Relaxed surfaces of Tl2SmCl5 (Pnma)

Miller indices refer to the conventional cell with roughly a = 13.2 Å, b = 8.8 Å, c = 8.3 Å. A slab's termination, or an adsorbate's site, needn't be the most stable one. Unless it was free, the lattice is the bulk crystal's, which may come from another functional.

A (011) slab (40 Cl, 8 Sm and 16 Tl atoms), relaxed in r2SCAN+rVV10:
64
Lattice="11.8189 0 0 0 12.6148 0 0 0 26.5657" pbc="T T F"
Tl 1.71 2.302 7.793
Tl 7.619 4.005 7.793
Cl 7.067 0.926 8.239
Cl 1.157 5.381 8.239
Cl 10.314 2.473 8.29
Cl 4.405 3.834 8.29
Cl 5.926 6.929 9.072
Cl 0.017 11.993 9.072
Cl 9.202 6.402 9.29
Cl 3.292 12.52 9.29
Cl 2.967 8.63 9.461
Cl 8.877 10.292 9.461
Sm 9.276 0.329 9.613
Sm 3.367 5.979 9.613
Tl 11.593 8.457 9.788
Tl 5.684 10.465 9.788
Tl 5.151 1.971 10.75
Cl 1.969 2.684 10.847
Cl 7.878 3.624 10.847
Tl 11.061 4.337 10.75
Sm 1.495 0.005 11.333
Sm 7.404 6.303 11.333
Cl 7.44 0.033 11.595
Cl 1.531 6.274 11.595
Cl 10.74 1.102 11.783
Cl 4.831 5.206 11.783
Cl 6.427 8.633 12.294
Cl 0.518 10.289 12.294
Cl 9.801 7.157 12.519
Cl 3.891 11.766 12.519
Tl 3.172 8.581 12.823
Tl 9.082 10.341 12.823
Tl 8.136 2.274 13.742
Tl 2.227 4.034 13.742
Cl 1.508 0.849 14.046
Cl 7.418 5.458 14.046
Cl 4.882 2.326 14.271
Cl 10.791 3.982 14.271
Cl 0.568 7.409 14.783
Cl 6.478 11.513 14.783
Cl 3.868 6.34 14.971
Cl 9.778 12.582 14.971
Sm 9.814 6.312 15.232
Sm 3.905 12.61 15.232
Cl 9.34 8.991 15.719
Cl 3.431 9.931 15.719
Tl 6.158 8.278 15.815
Tl 0.248 10.644 15.815
Tl 11.534 2.15 16.778
Tl 5.625 4.158 16.778
Sm 2.032 6.636 16.953
Sm 7.942 12.286 16.953
Cl 8.342 2.323 17.104
Cl 2.432 3.984 17.104
Cl 2.107 0.094 17.275
Cl 8.016 6.213 17.275
Cl 5.383 0.622 17.494
Cl 11.292 5.686 17.494
Cl 4.242 7.233 18.326
Cl 0.995 8.78 18.276
Cl 6.904 10.142 18.276
Cl 10.152 11.689 18.326
Tl 9.599 8.609 18.773
Tl 3.689 10.313 18.773

A (101) slab (40 Cl, 8 Sm and 16 Tl atoms), relaxed in r2SCAN+rVV10:
64
Lattice="8.7104 0 0 0 14.9314 0 0 0 27.9709" pbc="T T F"
Cl 6.533 3.786 7.758
Cl 2.178 11.603 7.771
Cl 2.178 8.071 8.097
Tl 0.032 13.678 8.184
Tl 4.323 13.678 8.184
Cl 6.533 7.956 8.651
Tl 0.058 5.85 8.829
Tl 4.297 5.85 8.829
Cl 0.399 2.04 9.044
Cl 3.957 2.04 9.044
Cl 4.76 11.107 9.92
Cl 8.306 11.107 9.92
Sm 2.178 9.948 9.96
Sm 6.533 2.452 10.075
Cl 2.178 14.193 10.228
Cl 6.533 14.623 10.191
Cl 6.533 5.034 10.955
Sm 6.533 9.188 11.028
Cl 2.178 4.609 11.15
Sm 2.178 1.909 11.181
Cl 0.393 8.127 11.235
Cl 3.962 8.127 11.235
Cl 4.748 2.214 12.272
Cl 8.318 2.214 12.272
Cl 2.178 11.053 12.507
Tl 4.409 13.329 12.472
Tl 8.657 13.329 12.472
Cl 6.533 11.115 13.012
Tl 4.46 5.387 13.332
Tl 8.606 5.387 13.332
Cl 6.533 7.752 13.387
Cl 2.178 0.402 13.484
Cl 6.533 14.529 14.487
Cl 2.178 7.18 14.584
Tl 0.105 9.545 14.639
Tl 4.251 9.545 14.639
Cl 2.178 3.816 14.959
Tl 0.054 1.602 15.499
Tl 4.301 1.602 15.499
Cl 6.533 3.879 15.464
Cl 0.393 12.718 15.699
Cl 3.963 12.718 15.699
Cl 4.748 6.804 16.735
Cl 8.318 6.804 16.735
Cl 6.533 10.323 16.821
Sm 6.533 13.022 16.79
Sm 2.178 5.744 16.943
Cl 2.178 9.897 17.016
Cl 6.533 0.738 17.742
Cl 2.178 0.308 17.78
Sm 2.178 12.48 17.896
Sm 6.533 4.983 18.011
Cl 0.405 3.824 18.051
Cl 3.95 3.824 18.051
Cl 4.754 12.891 18.927
Cl 8.312 12.891 18.927
Tl 4.413 9.081 19.141
Tl 8.652 9.081 19.141
Cl 2.178 6.976 19.32
Tl 4.387 1.254 19.787
Tl 8.679 1.254 19.787
Cl 6.533 6.861 19.874
Cl 6.533 3.329 20.2
Cl 2.178 11.146 20.213

A (100) slab (20 Cl, 4 Sm and 8 Tl atoms), relaxed in r2SCAN+rVV10:
32
Lattice="7.9884 0 0 0 8.7104 0 0 0 26.9292" pbc="T T F"
Cl 5.16 2.178 7.792
Cl 4.919 6.533 7.986
Tl 7.245 4.433 8.295
Tl 7.245 8.632 8.295
Cl 2.59 0.399 9.591
Cl 2.59 3.957 9.591
Cl 0.625 6.533 10.15
Sm 3.43 6.533 10.208
Sm 4.569 2.178 10.408
Cl 7.376 2.178 10.373
Cl 5.432 4.752 11.145
Cl 5.432 8.314 11.145
Tl 0.637 0.107 12.443
Tl 0.637 4.248 12.443
Cl 3.199 2.178 12.768
Cl 2.827 6.533 12.872
Cl 6.821 2.178 14.057
Cl 7.193 6.533 14.162
Tl 4.631 4.462 14.486
Tl 4.631 8.603 14.486
Cl 1.438 0.396 15.784
Cl 1.438 3.959 15.784
Sm 0.575 6.533 16.521
Cl 3.382 6.533 16.556
Sm 7.425 2.178 16.721
Cl 4.619 2.178 16.779
Cl 6.584 4.754 17.338
Cl 6.584 8.312 17.338
Tl 3.251 0.078 18.634
Tl 3.251 4.277 18.634
Cl 0.925 2.178 18.944
Cl 1.166 6.533 19.137

A (110) slab (40 Cl, 8 Sm and 16 Tl atoms), relaxed in r2SCAN+rVV10:
64
Lattice="7.9884 0 0 0 15.3298 0 0 0 29.4575" pbc="T T F"
Cl 6.854 8.372 7.924
Cl 6.736 4.206 7.966
Cl 5.036 0.682 8.177
Cl 5.197 12.19 8.29
Cl 1.262 14.218 8.375
Tl 3.771 3.442 8.653
Tl 0.128 11.174 8.714
Sm 3.685 14.079 9.397
Cl 4.407 6.352 9.451
Sm 7.109 6.321 9.563
Tl 7.644 1.709 9.693
Tl 4.444 9.502 9.883
Cl 1.241 8.069 10.357
Cl 0.883 4.535 10.708
Cl 2.642 11.956 10.838
Cl 2.652 0.788 11.04
Cl 5.206 3.273 11.335
Cl 5.463 14.265 11.505
Cl 7.018 10.795 11.586
Cl 6.489 7.152 12.107
Tl 3.378 5.795 12.284
Tl 0.582 13.679 12.435
Cl 3.327 8.936 12.821
Sm 0.568 8.944 12.882
Sm 4.618 1.156 12.995
Cl 7.376 1.22 12.957
Tl 4.462 11.804 13.488
Tl 7.45 4.284 13.574
Cl 2.637 2.954 13.902
Cl 3.118 14.624 14.28
Cl 1.185 6.793 14.449
Cl 1.352 11.08 14.504
Cl 6.636 9.199 14.953
Cl 6.803 13.486 15.009
Cl 4.871 5.655 15.178
Cl 5.352 1.996 15.555
Tl 0.538 0.666 15.883
Tl 3.526 8.475 15.97
Cl 0.612 3.729 16.5
Sm 3.37 3.794 16.462
Cl 4.662 11.343 16.636
Sm 7.42 11.335 16.576
Tl 7.407 6.6 17.023
Tl 4.611 14.484 17.174
Cl 1.5 13.127 17.351
Cl 0.97 9.484 17.871
Cl 2.526 6.014 17.953
Cl 2.782 1.677 18.123
Cl 5.337 4.161 18.417
Cl 5.346 8.323 18.62
Cl 7.105 0.414 18.749
Cl 6.748 12.21 19.101
Tl 3.545 10.777 19.574
Tl 0.345 3.241 19.765
Sm 0.879 13.958 19.895
Cl 3.581 13.927 20.007
Sm 4.303 6.2 20.061
Tl 7.86 9.105 20.743
Tl 4.218 1.507 20.805
Cl 6.726 6.061 21.083
Cl 2.792 8.089 21.168
Cl 2.952 4.267 21.28
Cl 1.252 0.744 21.491
Cl 1.134 11.908 21.534

A (001) slab (40 Cl, 8 Sm and 16 Tl atoms), relaxed in r2SCAN+rVV10:
64
Lattice="8.7104 0 0 0 12.6148 0 0 0 30.1731" pbc="T T F"
Cl 2.178 3.951 7.647
Cl 4.592 7.136 7.793
Cl 8.474 7.136 7.793
Cl 6.533 3.936 8.346
Cl 2.178 0 8.399
Tl 0.053 10.553 8.647
Tl 4.302 10.553 8.647
Sm 2.178 6.304 8.782
Tl 0.206 2.218 9.492
Tl 4.149 2.218 9.492
Cl 6.533 12.554 9.609
Sm 6.533 6.213 9.68
Cl 2.178 8.729 10.087
Cl 6.533 8.901 10.282
Cl 0.384 5.375 10.619
Cl 3.971 5.375 10.619
Cl 0.384 11.712 11.667
Cl 3.971 11.712 11.667
Cl 6.533 2.567 11.811
Cl 2.178 2.358 12.204
Sm 6.533 12.546 12.398
Cl 6.533 6.224 12.462
Tl 0.053 8.428 12.606
Tl 4.303 8.428 12.606
Sm 2.178 0.064 13.645
Tl 4.468 4.133 13.657
Tl 8.597 4.133 13.657
Cl 2.178 6.38 13.779
Cl 6.533 10.282 13.924
Cl 2.178 10.027 14.279
Cl 4.754 0.847 14.394
Cl 8.312 0.847 14.394
Cl 4.754 7.154 15.779
Cl 8.312 7.154 15.779
Cl 2.178 3.72 15.895
Cl 6.533 3.975 16.249
Cl 2.178 0.073 16.395
Sm 2.178 6.372 16.528
Tl 4.468 10.441 16.516
Tl 8.597 10.441 16.516
Tl 0.053 2.12 17.567
Tl 4.303 2.12 17.567
Cl 6.533 12.532 17.711
Sm 6.533 6.238 17.775
Cl 2.178 8.665 17.969
Cl 6.533 8.875 18.362
Cl 0.384 5.404 18.506
Cl 3.971 5.404 18.506
Cl 0.384 11.682 19.554
Cl 3.971 11.682 19.554
Cl 6.533 2.593 19.891
Cl 2.178 2.421 20.086
Sm 6.533 12.52 20.493
Cl 6.533 6.246 20.564
Tl 0.206 8.525 20.681
Tl 4.149 8.525 20.681
Sm 2.178 12.611 21.391
Tl 0.053 4.245 21.526
Tl 4.302 4.245 21.526
Cl 2.178 6.307 21.774
Cl 6.533 10.244 21.828
Cl 4.592 0.828 22.38
Cl 8.474 0.828 22.38
Cl 2.178 10.259 22.526

A (210) slab (60 Cl, 12 Sm and 24 Tl atoms), relaxed in r2SCAN+rVV10:
96
Lattice="7.9884 0 0 0 21.5085 0 0 0 32.0599" pbc="T T F"
Cl 7.065 10.325 7.857
Cl 4.917 21.08 7.857
Cl 2.848 8.73 8.738
Cl 1.146 19.484 8.738
Tl 7.357 0.659 9.162
Tl 4.626 11.414 9.162
Cl 6.843 6.827 9.306
Cl 5.14 17.581 9.306
Sm 0.377 8.993 9.688
Sm 3.617 19.747 9.688
Cl 5.227 3.089 10.022
Tl 3.9 6.017 9.994
Cl 6.756 13.843 10.022
Tl 0.094 16.771 9.994
Cl 2.576 0.616 10.695
Cl 1.418 11.371 10.695
Cl 6.478 9.884 11.529
Cl 5.504 20.638 11.529
Tl 7.482 4.875 11.729
Tl 4.5 15.629 11.729
Cl 1.38 7.449 11.787
Cl 2.614 18.203 11.787
Sm 4.624 1.732 12.254
Cl 7.388 1.733 12.264
Cl 4.594 12.487 12.264
Sm 7.358 12.486 12.254
Cl 2.685 3.769 12.457
Cl 1.309 14.523 12.457
Cl 4.945 6.684 12.839
Tl 3.364 9.637 12.793
Cl 7.038 17.438 12.839
Tl 0.63 20.391 12.793
Cl 3.169 0.399 14.175
Cl 0.825 11.153 14.175
Tl 7.499 8.23 14.282
Tl 4.484 18.984 14.282
Cl 5.367 3.358 14.403
Cl 6.615 14.113 14.403
Cl 0.631 5.303 14.647
Sm 3.39 5.348 14.641
Sm 0.604 16.102 14.641
Cl 3.364 16.057 14.647
Tl 0.558 2.182 15.15
Cl 5.196 10.298 15.244
Tl 3.436 12.936 15.15
Cl 6.787 21.052 15.244
Cl 2.628 7.875 15.563
Cl 1.366 18.629 15.563
Cl 5.36 6.235 16.497
Cl 6.623 16.989 16.497
Cl 2.793 3.812 16.816
Cl 1.201 14.566 16.816
Tl 4.553 1.174 16.91
Tl 7.43 11.928 16.91
Sm 4.598 8.762 17.419
Cl 7.358 8.807 17.412
Sm 7.385 19.516 17.419
Cl 4.625 19.561 17.412
Cl 2.621 10.752 17.657
Cl 1.373 21.506 17.657
Tl 0.49 5.88 17.778
Tl 3.505 16.634 17.778
Cl 7.163 2.957 17.884
Cl 4.819 13.711 17.884
Cl 3.044 7.426 19.221
Cl 0.951 18.18 19.221
Tl 4.625 4.473 19.267
Tl 7.358 15.227 19.267
Cl 5.303 10.341 19.603
Cl 6.679 21.096 19.603
Sm 0.63 1.624 19.806
Cl 3.394 1.623 19.796
Cl 0.6 12.377 19.796
Sm 3.364 12.378 19.806
Cl 6.608 6.661 20.272
Tl 0.506 9.235 20.331
Cl 5.374 17.415 20.272
Tl 3.488 19.989 20.331
Cl 1.51 4.226 20.531
Cl 2.484 14.98 20.531
Cl 6.57 2.739 21.364
Cl 5.413 13.494 21.364
Cl 1.232 0.267 22.038
Cl 2.762 11.021 22.038
Tl 4.088 8.093 22.066
Tl 7.894 18.847 22.066
Sm 7.611 5.117 22.372
Sm 4.372 15.871 22.372
Cl 1.146 7.283 22.753
Cl 2.849 18.037 22.753
Tl 3.362 2.696 22.898
Tl 0.632 13.451 22.898
Cl 5.14 5.38 23.322
Cl 6.843 16.134 23.322
Cl 0.923 3.785 24.203
Cl 3.071 14.539 24.203

A (010) slab (40 Cl, 8 Sm and 16 Tl atoms), relaxed in r2SCAN+rVV10:
64
Lattice="7.9884 0 0 0 12.6148 0 0 0 32.6902" pbc="T T F"
Cl 2.948 0.457 7.765
Cl 1.046 6.764 7.765
Tl 3.098 3.77 7.884
Tl 0.896 10.078 7.884
Cl 4.959 5.943 9.251
Cl 7.023 12.25 9.251
Sm 7.541 6.21 9.848
Sm 4.441 12.517 9.848
Cl 5.101 2.521 9.863
Cl 0.889 3.834 9.914
Cl 6.881 8.828 9.863
Cl 3.106 10.141 9.914
Cl 2.527 0.845 11.632
Cl 1.467 7.152 11.632
Tl 3.549 4.276 11.884
Tl 0.445 10.583 11.884
Tl 7.408 2.015 11.988
Tl 4.574 8.323 11.988
Cl 6.607 5.468 12.397
Cl 5.375 11.775 12.397
Cl 4.845 2.358 14.124
Cl 1.208 3.71 14.064
Cl 7.138 8.665 14.124
Cl 2.786 10.018 14.064
Sm 3.376 0.068 14.18
Sm 0.619 6.375 14.18
Cl 0.615 0.072 14.252
Cl 3.379 6.379 14.252
Cl 6.643 5.418 15.94
Cl 5.34 11.725 15.94
Tl 7.433 2.193 16.239
Tl 4.549 8.5 16.239
Tl 3.439 4.115 16.451
Tl 0.555 10.422 16.451
Cl 2.649 0.89 16.751
Cl 1.346 7.197 16.751
Cl 4.609 6.235 18.438
Cl 7.373 12.543 18.438
Sm 7.37 6.239 18.51
Sm 4.613 12.547 18.51
Cl 5.203 2.597 18.627
Cl 0.85 3.95 18.566
Cl 6.78 8.904 18.627
Cl 3.144 10.257 18.566
Cl 2.613 0.84 20.293
Cl 1.381 7.147 20.293
Tl 3.414 4.292 20.702
Tl 0.58 10.599 20.702
Tl 7.544 2.032 20.807
Tl 4.439 8.339 20.807
Cl 6.521 5.462 21.058
Cl 5.461 11.77 21.058
Sm 3.547 0.098 22.842
Cl 4.883 2.474 22.777
Cl 1.107 3.787 22.827
Sm 0.447 6.405 22.842
Cl 7.1 8.781 22.777
Cl 2.887 10.094 22.827
Cl 0.965 0.365 23.44
Cl 3.029 6.672 23.44
Tl 7.092 2.537 24.807
Tl 4.89 8.844 24.807
Cl 6.943 5.851 24.925
Cl 5.04 12.158 24.925

A (211) slab (60 Cl, 12 Sm and 24 Tl atoms), relaxed in r2SCAN+rVV10:
96
Lattice="11.8189 0 0 -1.0201 17.2562 0 0 0 30.3769" pbc="T T F"
Cl 7.773 11.439 8.563
Cl 8.893 2.835 8.785
Tl 5.873 3.15 9.243
Cl 7.134 15.104 9.373
Cl -0.002 4.438 9.599
Cl 1.537 10.342 9.571
Tl 4.665 10.933 9.787
Cl 7.039 5.972 9.889
Cl 3.28 4.584 9.988
Tl 1.742 16.356 10.01
Cl 2.843 13.478 10.2
Sm 8.63 13.134 10.334
Tl 1.552 7.386 10.417
Cl -0.551 14.097 10.371
Sm 9.285 4.685 10.642
Cl 0.426 0.894 10.856
Tl 9.078 0.45 11.139
Cl 10.296 7.164 11.143
Cl 10.159 11.085 11.42
Sm 1.48 3.295 11.6
Tl 7.796 8.831 11.562
Sm 0.976 11.973 11.588
Cl 3.88 1.857 11.851
Cl 7.381 3.127 11.878
Cl 6.722 11.931 11.854
Cl 4.368 8.452 11.993
Tl 5.198 14.574 12.087
Tl 5.114 5.361 12.541
Cl 8.42 14.839 12.534
Cl 10.709 3.727 12.743
Cl 2.358 15.86 12.884
Cl 1.916 5.619 12.975
Cl 0.99 9.49 13.028
Cl 3.379 11.792 13.056
Tl -0.756 16.036 13.509
Cl 6.493 0.147 13.651
Cl 7.861 6.281 13.792
Cl 0.024 12.996 13.941
Cl 1.513 2.163 14.187
Tl 11.034 6.758 14.231
Cl 9.697 0.639 14.356
Sm 3.415 9.315 14.402
Cl 9.173 9.294 14.397
Tl 8.571 12.373 14.393
Sm 3.904 0.793 14.492
Tl 8.147 3.346 14.896
Cl 6.002 10.174 15.002
Cl 4.893 3.21 15.171
Cl 5.905 14.046 15.206
Cl 4.796 7.082 15.375
Tl 2.651 13.91 15.481
Sm 6.895 16.464 15.885
Tl 2.228 4.883 15.984
Sm 7.383 7.941 15.975
Cl 1.626 7.962 15.98
Cl 1.102 16.618 16.021
Tl -0.235 10.498 16.146
Cl 9.285 15.093 16.19
Cl 10.774 4.261 16.436
Cl 2.938 10.975 16.585
Cl 4.306 17.109 16.726
Tl 11.555 1.22 16.868
Cl 7.42 5.464 17.321
Cl 9.808 7.766 17.349
Cl 8.882 11.637 17.402
Cl 8.441 1.396 17.493
Cl 0.09 13.529 17.634
Cl 2.379 2.417 17.843
Tl 5.685 11.895 17.836
Tl 5.6 2.683 18.289
Cl 6.431 8.804 18.384
Cl 4.077 5.325 18.523
Cl 3.418 14.129 18.499
Cl 6.918 15.4 18.526
Sm 9.822 5.283 18.789
Tl 3.003 8.425 18.815
Sm 9.319 13.961 18.777
Cl 0.639 6.171 18.957
Cl 0.502 10.092 19.234
Tl 1.72 16.806 19.238
Cl 10.373 16.362 19.521
Sm 1.514 12.571 19.735
Cl 11.35 3.16 20.006
Sm 2.169 4.123 20.043
Tl 9.246 9.87 19.96
Cl 7.956 3.778 20.177
Tl 9.057 0.9 20.367
Cl 7.519 12.673 20.389
Cl 3.759 11.284 20.488
Tl 6.133 6.323 20.59
Cl 9.262 6.914 20.806
Cl 10.801 12.818 20.778
Cl 3.665 2.152 21.004
Tl 4.926 14.106 21.134
Cl 1.906 14.421 21.592
Cl 3.026 5.817 21.814
